Relaxed point defects in Zn3MoN4 (Pmn21)

Each is one defect in a periodic cell, named by the atoms that it adds and removes. Nearby atoms may have rearranged, and its site needn't be the most stable one. Unless it was free, the lattice is the bulk crystal's, which may come from another functional.

One N vacancy (Mo8N31Zn24, charge -3), loosely relaxed in r2SCAN:
63
Lattice="6.499 5.6222 -5.2965 6.499 -5.6222 -5.2965 -6.499 5.6222 -5.2965" pbc="T T T"
Mo 6.5 4.656 -13.255
Zn 3.229 4.679 -13.221
N 4.961 3.785 -12.63
N 8.04 3.785 -12.63
N 3.272 6.588 -12.479
Zn 6.503 0.912 -10.661
Mo 3.257 0.94 -10.593
Mo 9.746 0.942 -10.592
Zn 4.841 3.744 -10.6
Zn 8.162 3.745 -10.6
Mo 3.283 6.591 -10.608
Zn 1.65 9.36 -10.603
Zn 1.394 3.871 -10.416
Zn 0.001 6.314 -10.41
N 1.724 1.789 -9.986
N 4.8 1.833 -9.963
N 8.204 1.835 -9.96
N 3.257 4.84 -9.983
N 1.753 7.453 -9.98
N 6.502 4.65 -9.824
N 0.001 10.27 -9.822
Mo 0.002 4.683 -8.199
Zn -1.607 1.899 -7.965
Zn 1.611 1.897 -7.966
Zn -3.214 4.673 -7.954
Zn 3.22 4.673 -7.954
Mo 6.5 4.674 -7.963
Zn -1.606 7.464 -7.955
Zn 1.611 7.464 -7.955
Zn 3.272 -0.945 -7.925
Mo 6.499 -0.935 -7.911
Zn 4.895 1.85 -7.927
Zn 8.107 1.852 -7.925
N -1.535 3.781 -7.372
N 1.541 3.78 -7.376
N 0.003 6.443 -7.387
N 4.973 -1.82 -7.257
N 8.027 -1.819 -7.257
N 0.002 0.782 -7.338
N 4.973 3.791 -7.337
N 8.029 3.793 -7.338
N 6.501 0.816 -7.248
N 3.231 0.964 -7.184
N -3.267 6.586 -7.158
N 3.273 6.586 -7.158
Zn -1.579 3.781 -5.373
Zn 1.582 3.78 -5.374
Zn 6.501 -4.679 -5.308
Zn 0.002 0.946 -5.3
Mo 3.218 0.969 -5.312
Zn 4.851 3.74 -5.307
Zn 5.107 -1.752 -5.118
N 4.78 -3.832 -4.69
N 3.247 -0.782 -4.687
N 4.748 1.831 -4.684
N -1.678 1.868 -4.674
N 1.682 1.868 -4.673
N -3.229 4.795 -4.674
N 3.231 4.797 -4.673
N 0.002 4.683 -4.479
Zn -1.612 1.91 -2.641
Zn 1.618 1.91 -2.64
N 0.002 0.809 -2.043

One N vacancy (Mo8N31Zn24, charge -1, atomic moments summing to 1.7 μB), loosely relaxed in r2SCAN:
63
Lattice="6.499 5.6222 -5.2965 6.499 -5.6222 -5.2965 -6.499 5.6222 -5.2965" pbc="T T T"
Zn 3.233 4.678 -13.225
Mo 6.5 4.661 -13.249
N 4.96 3.788 -12.629
N 8.041 3.789 -12.63
N 3.255 6.586 -12.459
Zn 6.501 0.923 -10.636
Mo 3.247 0.954 -10.595
Mo 9.754 0.954 -10.595
Zn 4.846 3.754 -10.599
Zn 8.156 3.754 -10.6
Mo 3.257 6.58 -10.6
Zn 1.64 9.369 -10.603
Zn 1.457 3.837 -10.471
Zn 0.002 6.397 -10.484
N 1.711 1.838 -9.992
N 4.791 1.833 -9.977
N 8.211 1.833 -9.977
N 3.221 4.821 -9.987
N 1.717 7.442 -9.988
N 6.502 4.661 -9.817
N 0.002 10.28 -9.812
Mo 0.002 4.676 -8.096
Zn -1.612 1.875 -7.959
Zn 1.615 1.874 -7.959
Mo 6.501 4.671 -7.959
Zn 1.614 7.482 -7.95
Zn 3.269 -0.945 -7.929
Mo 6.5 -0.947 -7.916
Zn 4.895 1.859 -7.941
Zn 8.106 1.86 -7.94
Zn -3.231 4.676 -7.947
Zn 3.236 4.676 -7.947
Zn -1.609 7.482 -7.95
N -1.538 3.777 -7.372
N 1.542 3.777 -7.373
N 0.002 6.442 -7.376
N 4.975 -1.83 -7.268
N 8.026 -1.829 -7.268
N 0.002 0.788 -7.329
N 6.501 0.806 -7.272
N 4.97 3.79 -7.336
N 8.033 3.791 -7.337
N 3.248 0.963 -7.162
N -3.255 6.585 -7.152
N 3.261 6.585 -7.152
Zn 1.609 3.771 -5.35
Zn 6.501 -4.684 -5.304
Zn 0.002 0.95 -5.294
Mo 3.245 0.957 -5.303
Zn 4.863 3.747 -5.306
Zn -1.604 3.772 -5.35
Zn 5.045 -1.787 -5.175
N 4.792 -3.785 -4.696
N 3.282 -0.802 -4.69
N 4.786 1.82 -4.692
N -1.708 1.852 -4.677
N 1.712 1.852 -4.676
N -3.239 4.814 -4.675
N 3.243 4.814 -4.675
N 0.003 4.671 -4.472
Zn -1.612 1.89 -2.642
Zn 1.617 1.89 -2.641
N 0.002 0.802 -2.04

One N vacancy (Mo8N31Zn24, charge -2, atomic moments summing to 0.9 μB), loosely relaxed in r2SCAN:
63
Lattice="6.499 5.6222 -5.2965 6.499 -5.6222 -5.2965 -6.499 5.6222 -5.2965" pbc="T T T"
Zn 3.229 4.684 -13.222
Mo 6.5 4.663 -13.246
N 4.959 3.794 -12.626
N 8.042 3.796 -12.627
N 3.258 6.595 -12.464
Mo 3.261 0.943 -10.594
Zn 6.502 0.92 -10.642
Mo 9.741 0.944 -10.595
Zn 4.832 3.752 -10.595
Zn 8.172 3.753 -10.595
Mo 3.256 6.581 -10.598
Zn 1.645 9.371 -10.601
Zn 1.4 3.82 -10.462
Zn 0.001 6.346 -10.412
N 1.724 1.796 -9.985
N 4.794 1.837 -9.962
N 8.209 1.838 -9.961
N 3.206 4.816 -9.987
N 1.739 7.46 -9.977
N 6.502 4.653 -9.825
N 0.001 10.274 -9.811
Mo 0.002 4.678 -8.147
Zn -1.611 1.888 -7.964
Zn 1.615 1.887 -7.964
Zn -3.229 4.684 -7.954
Zn 3.234 4.683 -7.954
Mo 6.5 4.675 -7.962
Zn 3.273 -0.938 -7.927
Mo 6.501 -0.936 -7.92
Zn 4.9 1.858 -7.93
Zn 8.102 1.859 -7.928
Zn -1.602 7.478 -7.945
Zn 1.605 7.479 -7.944
N -1.537 3.792 -7.389
N 1.542 3.792 -7.39
N 0.002 6.451 -7.365
N 4.976 -1.824 -7.269
N 8.025 -1.824 -7.269
N 0.001 0.793 -7.336
N 6.501 0.807 -7.251
N 4.972 3.796 -7.334
N 8.03 3.797 -7.335
N 3.245 0.972 -7.168
N -3.262 6.591 -7.158
N 3.267 6.591 -7.158
Zn -1.589 3.769 -5.368
Zn 1.593 3.768 -5.369
Zn 6.501 -4.686 -5.306
Zn 0.002 0.944 -5.3
Mo 3.246 0.959 -5.302
Zn 4.857 3.75 -5.305
Zn 5.105 -1.8 -5.166
N 4.779 -3.824 -4.69
N 3.299 -0.805 -4.69
N -1.696 1.849 -4.685
N 1.7 1.85 -4.683
N 4.762 1.839 -4.682
N -3.225 4.799 -4.679
N 3.228 4.801 -4.678
N 0.002 4.674 -4.483
Zn -1.613 1.902 -2.648
Zn 1.618 1.901 -2.647
N 0.002 0.807 -2.044

One Zn vacancy (Mo8N32Zn23, charge -2), loosely relaxed in r2SCAN:
63
Lattice="6.499 5.6222 -5.2965 6.499 -5.6222 -5.2965 -6.499 5.6222 -5.2965" pbc="T T T"
Mo 6.497 4.633 -13.223
Zn 3.264 4.674 -13.24
N 4.942 3.77 -12.586
N 8.054 3.771 -12.587
N 3.247 6.577 -12.449
Zn 6.498 0.926 -10.615
Mo 3.259 0.957 -10.591
Mo 9.738 0.959 -10.591
Zn 1.629 3.745 -10.609
Zn 4.861 3.734 -10.568
Zn 8.135 3.734 -10.569
Mo 3.251 6.576 -10.597
Zn 1.623 9.419 -10.609
N 4.834 1.814 -9.978
N 8.162 1.814 -9.977
N 3.249 4.828 -9.964
N 1.715 7.463 -9.992
N 1.896 1.914 -9.937
N 0 4.661 -9.818
N 6.499 4.654 -9.84
N -0.001 10.115 -9.702
Mo 6.498 -0.957 -7.951
Zn -1.591 1.845 -7.982
Zn 1.59 1.845 -7.982
Zn 4.879 1.88 -7.96
Zn 8.118 1.88 -7.96
Mo -0.001 4.662 -7.959
Mo 6.496 4.683 -7.964
Zn -1.628 7.5 -7.966
Zn 1.627 7.5 -7.965
Zn 3.233 -0.949 -7.944
Zn -3.248 4.695 -7.925
Zn 3.246 4.695 -7.925
N -0.001 0.82 -7.352
N -0.001 6.419 -7.356
N 4.966 -1.833 -7.329
N 8.031 -1.832 -7.331
N 6.499 0.797 -7.328
N -1.528 3.783 -7.33
N 1.526 3.783 -7.331
N 4.943 3.79 -7.33
N 8.051 3.792 -7.332
N 3.251 0.954 -7.153
N -3.252 6.603 -7.173
N 3.25 6.603 -7.173
Zn 4.869 -1.877 -5.311
Zn -0.001 0.92 -5.32
Mo 3.246 0.954 -5.301
Zn 6.498 0.951 -5.298
Zn -1.65 3.754 -5.299
Zn 1.649 3.754 -5.299
Zn 4.873 3.797 -5.311
N 3.249 -0.794 -4.667
N -1.715 1.837 -4.687
N 1.713 1.838 -4.687
N 4.782 1.84 -4.696
N -3.251 4.802 -4.656
N 3.249 4.804 -4.656
N 4.602 -3.708 -4.641
N 0 4.645 -4.509
Zn -1.609 1.857 -2.626
Zn 1.608 1.857 -2.628
N 0 0.78 -2.187

One Mo vacancy (Mo7N32Zn24, charge -5, atomic moments summing to 0.7 μB), loosely relaxed in r2SCAN:
63
Lattice="6.499 5.6222 -5.2965 6.499 -5.6222 -5.2965 -6.499 5.6222 -5.2965" pbc="T T T"
Mo 6.498 4.669 -13.281
N 4.969 3.819 -12.645
N 8.028 3.821 -12.645
N 3.264 6.558 -12.436
Zn 6.499 0.797 -10.665
Mo 3.238 0.948 -10.587
Mo 9.76 0.948 -10.586
Zn 4.88 3.711 -10.634
Zn 8.118 3.712 -10.634
N 0 4.67 -10.582
Mo 3.267 6.573 -10.589
Zn 1.662 9.375 -10.609
Zn 1.623 3.761 -10.409
Zn 0 6.531 -10.332
N 1.69 1.801 -9.968
N 3.305 4.813 -9.973
N 1.756 7.489 -9.962
N 4.738 1.841 -9.937
N 8.26 1.842 -9.936
N 0 10.28 -9.855
N 6.499 4.645 -9.827
N 6.498 -0.953 -9.64
Zn 3.251 -0.945 -7.956
Zn 9.746 -0.947 -7.955
Mo 6.498 4.676 -7.966
Zn -1.568 1.933 -7.936
Zn 1.565 1.929 -7.937
Zn 4.866 1.867 -7.925
Zn 8.133 1.868 -7.924
Zn -3.164 4.692 -7.931
Zn 3.169 4.696 -7.932
Zn -1.545 7.387 -7.911
Zn 1.546 7.388 -7.91
Mo 6.498 -0.928 -7.683
N 4.892 -1.858 -7.379
N 8.103 -1.859 -7.382
N 6.499 0.907 -7.363
N -0.001 0.786 -7.342
N -1.717 3.681 -7.255
N 4.98 3.806 -7.332
N 8.016 3.808 -7.334
N 0.001 6.555 -7.253
N 1.733 3.674 -7.247
N 3.234 0.938 -7.141
N -3.282 6.605 -7.149
N 3.282 6.606 -7.147
Zn -1.484 3.827 -5.374
Zn 1.482 3.826 -5.367
Zn 6.499 -4.676 -5.318
Zn -0.002 0.938 -5.324
Mo 3.228 0.951 -5.292
Zn 4.838 3.752 -5.311
Zn 4.876 -1.861 -5.109
N 4.808 -3.823 -4.672
N 3.194 -0.808 -4.677
N -1.691 1.817 -4.683
N 1.687 1.818 -4.683
N 4.741 1.865 -4.667
N -3.254 4.821 -4.674
N 3.254 4.819 -4.674
Zn -1.618 1.893 -2.67
Zn 1.616 1.892 -2.67
N -0.001 0.815 -2.046

One interstitial N atom (Mo8N33Zn24, charge +1), loosely relaxed in r2SCAN:
65
Lattice="6.499 5.6222 -5.2965 6.499 -5.6222 -5.2965 -6.499 5.6222 -5.2965" pbc="T T T"
Mo 6.478 4.698 -13.26
N 8.021 3.797 -12.654
N 4.958 3.818 -12.64
N 3.222 6.595 -12.449
Mo 3.182 1.108 -10.671
Zn 1.229 9.102 -10.739
Zn 6.457 0.977 -10.593
Mo 9.733 0.967 -10.605
Zn 1.596 3.814 -10.606
Zn 4.842 3.789 -10.611
Zn 8.082 3.759 -10.594
Mo 3.219 6.58 -10.601
N 8.195 1.846 -10.01
N 1.673 1.911 -9.961
N 4.789 1.908 -9.993
N 3.22 4.832 -9.988
N 1.65 7.381 -9.958
N 3.69 -0.693 -9.758
N -0.032 4.66 -9.774
N 6.466 4.693 -9.83
N -0.096 10.295 -9.816
Zn 9.745 -0.926 -7.958
Zn 8.093 1.84 -8.007
Zn -1.655 1.889 -7.953
Zn 4.868 1.879 -7.988
Zn 3.217 4.706 -7.959
Mo 6.453 4.679 -7.977
Zn -1.586 7.529 -7.978
Mo 6.507 -0.939 -7.932
Zn 1.596 1.896 -7.942
Mo -0.026 4.679 -7.924
Zn 1.605 7.493 -7.939
Zn 3.281 -0.982 -7.619
N 4.925 3.802 -7.352
N 7.981 3.759 -7.417
N 5.006 -1.858 -7.28
N 8.038 -1.812 -7.331
N -0.024 0.829 -7.347
N 6.478 0.81 -7.319
N -1.583 3.813 -7.288
N 1.51 3.811 -7.318
N -0.018 6.435 -7.328
N 3.232 0.975 -7.167
N 3.239 6.596 -7.159
N -3.243 6.662 -7.205
Zn 6.471 -4.675 -5.302
Zn 4.861 -1.881 -5.252
Zn -0.008 0.934 -5.318
Zn 6.434 0.884 -5.298
Mo 3.221 0.967 -5.3
Zn -1.381 3.602 -5.32
Zn 1.652 3.776 -5.299
Zn 4.786 3.758 -5.334
N -3.887 4.836 -5.071
N 4.766 -3.784 -4.67
N 3.223 -0.793 -4.689
N -1.728 1.808 -4.655
N 4.756 1.847 -4.696
N 1.692 1.855 -4.692
N 3.229 4.839 -4.677
N 0.033 4.694 -4.494
Zn 1.577 1.895 -2.669
Zn 3.214 -0.941 -2.648
Zn -1.617 1.862 -2.635
N 0.002 0.803 -2.032

One interstitial N atom (Mo8N33Zn24, charge +3), loosely relaxed in r2SCAN:
65
Lattice="6.499 5.6222 -5.2965 6.499 -5.6222 -5.2965 -6.499 5.6222 -5.2965" pbc="T T T"
Mo 6.494 4.485 -13.335
N 4.976 3.734 -12.662
N 8.015 3.744 -12.662
N 3.276 6.542 -12.468
Mo 3.264 0.914 -10.619
Zn 6.5 0.891 -10.607
Mo 9.734 0.915 -10.624
Zn 4.872 3.701 -10.595
Zn 8.128 3.702 -10.597
Zn 1.623 3.76 -10.632
Mo 3.258 6.533 -10.6
Zn 1.693 9.315 -10.644
N 1.702 1.814 -10.022
N 4.784 1.793 -9.989
N 8.217 1.794 -9.989
N 3.267 4.779 -9.999
N 1.722 7.415 -10.005
N 6.5 4.602 -9.804
N 0.002 4.655 -9.807
N -0.001 10.158 -9.846
Zn -2.082 2.147 -8.152
Zn 2.082 2.148 -8.143
Zn 3.263 -0.95 -7.985
Mo 6.5 -0.978 -7.97
Zn 9.732 -0.953 -7.986
Zn 4.924 1.809 -7.961
Zn 8.078 1.809 -7.961
Mo 0 4.678 -7.972
Zn 3.295 4.711 -7.967
Zn -1.623 7.403 -7.993
Zn 1.623 7.408 -7.993
Mo 6.5 4.589 -7.935
N -0.058 0.786 -7.353
N 4.953 -1.829 -7.34
N 8.044 -1.831 -7.338
N 6.502 0.768 -7.336
N 4.958 3.731 -7.349
N 8.043 3.732 -7.349
N -1.554 3.82 -7.337
N 1.559 3.826 -7.335
N 0.001 6.422 -7.344
N 3.23 0.921 -7.172
N -3.227 6.555 -7.169
N 3.23 6.558 -7.173
N 0.037 1.68 -6.65
Zn 6.5 -4.666 -5.33
Zn 4.878 -1.861 -5.338
Mo 3.25 0.909 -5.304
Zn 6.505 0.921 -5.323
Zn -1.633 3.746 -5.311
Zn 1.639 3.747 -5.308
Zn 4.807 3.692 -5.349
N 4.798 -3.806 -4.734
N 3.234 -0.843 -4.702
N 4.785 1.79 -4.708
N -3.258 4.792 -4.701
N 3.263 4.794 -4.701
N -1.756 1.836 -4.636
N 1.77 1.839 -4.629
Zn 0.008 0.98 -4.543
N 0.002 4.626 -4.523
Zn 3.209 -0.913 -2.669
Zn -1.671 1.899 -2.572
Zn 1.674 1.897 -2.566
N 0.001 0.77 -2.079

One interstitial N atom (Mo8N33Zn24, charge -1), loosely relaxed in r2SCAN:
65
Lattice="6.499 5.6222 -5.2965 6.499 -5.6222 -5.2965 -6.499 5.6222 -5.2965" pbc="T T T"
Mo 6.522 4.682 -13.243
N 4.958 3.857 -12.65
N 7.976 3.748 -12.532
N 3.24 6.593 -12.451
Zn 1.523 9.296 -10.7
Zn 0.02 0.95 -10.587
Mo 9.737 0.95 -10.602
Zn 6.456 0.951 -10.589
Zn 1.62 3.82 -10.629
Zn 4.863 3.823 -10.632
Mo 3.239 6.598 -10.595
Mo 3.239 1.015 -10.482
Zn 8.098 3.737 -10.493
N 8.199 1.806 -9.971
N 1.659 1.947 -9.994
N 4.819 1.952 -10
N 3.24 4.85 -9.974
N 1.684 7.436 -9.966
N 0.011 4.715 -9.812
N 6.472 4.709 -9.811
N 0.02 10.281 -9.811
N 3.256 -0.358 -9.263
Zn 9.734 -0.925 -7.964
Zn -1.61 1.833 -7.962
Zn 8.088 1.834 -7.955
Zn 1.625 1.897 -7.971
Zn 4.85 1.899 -7.975
Mo 0.006 4.688 -7.961
Mo 6.47 4.686 -7.96
Mo 6.45 -0.94 -7.944
Zn 3.235 4.692 -7.947
Zn -3.258 4.759 -7.891
Zn -1.658 7.516 -7.872
Zn 1.595 7.491 -7.944
Zn 3.238 -0.954 -7.453
N 8.014 -1.768 -7.352
N -1.511 3.758 -7.433
N 7.99 3.76 -7.431
N 0.03 0.817 -7.324
N 6.444 0.819 -7.325
N 1.533 3.81 -7.322
N 4.939 3.812 -7.322
N -0.017 6.436 -7.316
N 4.999 -1.876 -7.23
N -3.26 6.606 -7.166
N 3.24 6.596 -7.159
N 3.238 1.118 -7.007
Zn -1.54 3.672 -5.408
Zn 0.024 0.961 -5.293
Zn 6.454 0.969 -5.295
Zn 1.606 3.771 -5.294
Zn 4.864 3.77 -5.296
Zn 4.882 -1.878 -5.192
Mo 3.235 1.012 -5.192
N -3.259 4.587 -5.201
N 4.777 -3.813 -4.679
N 3.237 -0.808 -4.682
N -1.703 1.812 -4.67
N 3.236 4.818 -4.692
N 1.683 1.881 -4.615
N 4.79 1.88 -4.617
N -0.045 4.662 -4.512
Zn -1.611 1.869 -2.648
Zn 1.635 1.889 -2.573
N -0.004 0.811 -2.018

One interstitial N atom (Mo8N33Zn24, charge -3), loosely relaxed in r2SCAN:
65
Lattice="6.499 5.6222 -5.2965 6.499 -5.6222 -5.2965 -6.499 5.6222 -5.2965" pbc="T T T"
Zn 3.248 4.714 -13.186
Mo 6.468 4.661 -13.204
N 4.944 3.783 -12.552
N 8.032 3.796 -12.61
N 3.25 6.631 -12.574
Zn 6.679 0.785 -10.694
Mo 3.251 6.853 -10.681
Mo 9.747 0.921 -10.621
Zn 8.115 3.754 -10.601
Zn 0.032 6.574 -10.594
Zn 1.618 9.523 -10.579
Mo 3.25 1.067 -10.535
Zn 1.679 3.618 -10.521
Zn 4.811 3.634 -10.523
N 1.442 1.47 -10.031
N 5.052 1.46 -10.029
N 8.247 1.84 -10.001
N 3.262 5.284 -9.98
N 1.636 7.613 -10.004
N 0.047 4.632 -9.834
N 6.453 4.632 -9.835
N -0.109 10.214 -9.749
N 3.251 2.92 -9.558
Zn 1.655 1.883 -8.101
Zn 4.844 1.883 -8.102
Zn 3.249 4.515 -8.106
Zn 3.249 -0.936 -7.973
Zn -1.6 1.9 -7.972
Zn 8.099 1.9 -7.971
Mo 0.015 4.665 -7.974
Mo 6.481 4.665 -7.975
Zn 1.661 7.521 -8.013
Mo 6.527 -0.959 -7.907
Zn -3.25 4.759 -7.898
Zn -1.615 7.495 -7.906
N 0.062 6.431 -7.412
N 4.964 -1.827 -7.313
N 8.051 -1.839 -7.255
N -0.02 0.799 -7.321
N 6.518 0.8 -7.321
N -1.539 3.832 -7.346
N 1.496 3.768 -7.293
N 5.002 3.767 -7.293
N 8.036 3.832 -7.347
N 3.249 6.553 -7.172
N 3.25 0.948 -7.128
N -3.249 6.647 -7.148
Zn 6.318 -4.837 -5.398
Zn 4.882 -1.868 -5.304
Mo 3.248 0.92 -5.29
Zn -0.032 0.953 -5.298
Zn 1.674 3.686 -5.3
Zn 4.823 3.684 -5.3
Zn -1.623 3.905 -5.282
N 4.749 -3.782 -4.706
N 3.249 -0.839 -4.662
N 1.714 1.79 -4.657
N 4.784 1.788 -4.658
N -1.634 1.996 -4.709
N 3.249 4.788 -4.666
N -3.253 4.826 -4.647
N 0.107 4.594 -4.451
Zn -1.662 1.899 -2.718
Zn 1.615 1.873 -2.609
N -0.063 0.809 -2.116

One interstitial N atom (Mo8N33Zn24, charge +2, atomic moments summing to 0.8 μB), loosely relaxed in r2SCAN:
65
Lattice="6.499 5.6222 -5.2965 6.499 -5.6222 -5.2965 -6.499 5.6222 -5.2965" pbc="T T T"
Mo 6.478 4.697 -13.26
N 4.957 3.811 -12.638
N 8.007 3.798 -12.641
N 3.226 6.595 -12.442
Zn 1.179 9.075 -10.758
Mo 3.199 1.105 -10.658
Zn 6.48 0.955 -10.608
Mo 9.729 0.976 -10.603
Zn 1.61 3.832 -10.62
Zn 4.857 3.814 -10.622
Zn 8.078 3.751 -10.581
Mo 3.226 6.582 -10.6
N 8.185 1.845 -9.999
N 1.693 1.904 -9.994
N 4.769 1.885 -10.005
N 3.234 4.828 -9.987
N 1.659 7.389 -9.959
N -0.017 4.664 -9.788
N 6.469 4.693 -9.827
N -0.075 10.297 -9.822
N 3.673 -0.832 -9.692
Zn 9.748 -0.923 -7.962
Zn 8.099 1.843 -7.998
Zn -1.656 1.888 -7.962
Zn 4.85 1.897 -7.97
Zn 3.211 4.726 -7.954
Mo 6.453 4.686 -7.975
Zn -1.589 7.531 -7.994
Mo 6.499 -0.927 -7.938
Zn 1.587 1.915 -7.941
Mo -0.024 4.692 -7.938
Zn 1.602 7.498 -7.941
Zn 3.27 -0.985 -7.513
N -0.023 0.831 -7.358
N 4.923 3.813 -7.357
N 7.985 3.766 -7.4
N 5.007 -1.852 -7.279
N 8.032 -1.803 -7.34
N 6.464 0.826 -7.334
N -1.586 3.821 -7.309
N 1.506 3.822 -7.323
N -0.028 6.444 -7.335
N 3.22 0.985 -7.175
N 3.235 6.608 -7.155
N -3.264 6.688 -7.174
Zn -1.307 3.549 -5.374
Zn 6.453 -4.674 -5.308
Zn 0.001 0.931 -5.328
Zn 6.44 0.887 -5.303
Mo 3.22 0.979 -5.303
Zn 1.662 3.788 -5.298
Zn 4.783 3.766 -5.335
Zn 4.867 -1.875 -5.245
N -3.849 4.767 -5.014
N 4.765 -3.776 -4.672
N 3.221 -0.784 -4.689
N -1.719 1.804 -4.656
N 1.692 1.864 -4.698
N 4.757 1.852 -4.704
N 3.235 4.848 -4.677
N 0.021 4.693 -4.503
Zn 3.207 -0.968 -2.658
Zn 1.553 1.907 -2.688
Zn -1.625 1.867 -2.635
N -0.001 0.808 -2.034

One interstitial N atom (Mo8N33Zn24, charge -2, atomic moments summing to 0.8 μB), loosely relaxed in r2SCAN:
65
Lattice="6.499 5.6222 -5.2965 6.499 -5.6222 -5.2965 -6.499 5.6222 -5.2965" pbc="T T T"
Zn 3.249 4.711 -13.207
Mo 6.471 4.662 -13.217
N 4.944 3.784 -12.572
N 8.027 3.794 -12.614
N 3.25 6.622 -12.547
Zn 6.669 0.82 -10.689
Mo 3.25 6.793 -10.663
Mo 9.747 0.93 -10.618
Zn 1.683 3.652 -10.552
Zn 4.807 3.663 -10.55
Zn 8.115 3.758 -10.6
Zn 0.025 6.574 -10.594
Zn 1.622 9.494 -10.596
Mo 3.248 1.036 -10.543
N 1.442 1.579 -10.037
N 5.054 1.578 -10.037
N 8.248 1.847 -9.993
N 3.254 5.19 -9.967
N 1.658 7.589 -10.005
N 0.047 4.64 -9.835
N 6.451 4.64 -9.835
N -0.078 10.234 -9.768
N 3.249 2.785 -9.561
Zn 1.629 1.858 -8.054
Zn 4.869 1.859 -8.054
Zn 3.249 4.541 -8.053
Zn -1.606 1.896 -7.969
Zn 8.105 1.895 -7.968
Mo 0.018 4.663 -7.978
Mo 6.479 4.663 -7.978
Zn 1.655 7.516 -8.003
Mo 6.525 -0.959 -7.921
Zn 3.249 -0.943 -7.944
Zn -3.25 4.747 -7.911
Zn -1.615 7.493 -7.914
N 0.054 6.425 -7.406
N 4.97 -1.828 -7.317
N 8.053 -1.838 -7.277
N -0.019 0.797 -7.323
N 6.517 0.797 -7.323
N -1.536 3.826 -7.347
N 1.509 3.767 -7.304
N 4.989 3.766 -7.304
N 8.034 3.826 -7.348
N 3.249 6.569 -7.169
N 3.25 0.947 -7.13
N -3.25 6.633 -7.139
Zn 6.327 -4.805 -5.392
Zn 4.881 -1.864 -5.303
Mo 3.249 0.927 -5.29
Zn -0.026 0.952 -5.297
Zn 1.666 3.701 -5.298
Zn 4.832 3.701 -5.298
Zn -1.623 3.874 -5.299
N 4.748 -3.776 -4.698
N 3.249 -0.831 -4.664
N 1.713 1.799 -4.66
N 4.786 1.798 -4.66
N -1.658 1.969 -4.711
N 3.249 4.795 -4.671
N -3.251 4.85 -4.632
N 0.077 4.614 -4.472
Zn -1.655 1.894 -2.708
Zn 1.615 1.871 -2.618
N -0.055 0.802 -2.109

One interstitial Zn atom (Mo8N32Zn25, charge +2), loosely relaxed in r2SCAN:
65
Lattice="6.499 5.6222 -5.2965 6.499 -5.6222 -5.2965 -6.499 5.6222 -5.2965" pbc="T T T"
Mo 6.469 4.653 -13.279
N 4.939 3.744 -12.691
N 8.01 3.82 -12.637
N 3.236 6.557 -12.418
Mo 3.237 0.884 -10.652
Zn 1.485 3.8 -10.74
Zn 4.981 3.8 -10.72
Zn 6.5 0.952 -10.587
Zn 8.13 3.765 -10.612
Mo 3.235 6.542 -10.57
Zn 0.001 6.565 -10.564
Zn 1.61 9.355 -10.618
Mo 9.736 1.021 -10.548
N 1.736 1.855 -9.973
N 4.732 1.861 -9.961
N 1.715 7.446 -9.97
N 8.186 1.865 -9.942
N 3.236 4.756 -9.949
N -0.031 4.671 -9.796
N 6.508 4.666 -9.794
N -0.003 10.298 -9.834
Zn 3.193 2.999 -8.98
Mo 6.501 -0.966 -7.988
Zn 3.238 -0.941 -7.964
Zn 9.742 -0.942 -7.978
Mo 0.001 4.666 -7.953
Zn -1.63 7.447 -7.981
Zn 1.572 7.534 -7.955
Zn -1.662 1.872 -7.931
Zn 8.13 1.869 -7.924
Mo 6.481 4.668 -7.948
Zn 1.457 1.756 -7.774
Zn 5.015 1.777 -7.828
Zn 3.253 4.934 -7.633
N 8.036 -1.872 -7.407
N 1.588 3.765 -7.379
N 4.91 3.77 -7.359
N 4.965 -1.801 -7.34
N -0.109 0.758 -7.288
N 6.568 0.762 -7.293
N -1.525 3.787 -7.339
N 8.008 3.787 -7.339
N -0.004 6.415 -7.321
N 3.241 0.979 -7.203
N -3.26 6.534 -7.187
N 3.239 6.773 -7.108
Zn 6.472 -4.668 -5.29
Zn 4.844 -1.851 -5.315
Zn -0.032 0.936 -5.259
Mo 3.239 0.954 -5.322
Zn -1.64 3.731 -5.321
Zn 1.631 3.76 -5.295
Zn 4.853 3.759 -5.295
N 3.236 -0.791 -4.701
N -1.744 1.823 -4.673
N 1.702 1.832 -4.714
N 4.77 1.832 -4.708
N -3.264 4.789 -4.705
N 3.24 4.854 -4.72
N 4.785 -3.753 -4.65
N -0.022 4.672 -4.545
Zn 3.239 -0.984 -2.681
Zn 1.605 1.827 -2.687
Zn -1.594 1.914 -2.657
N -0.016 0.799 -2.024
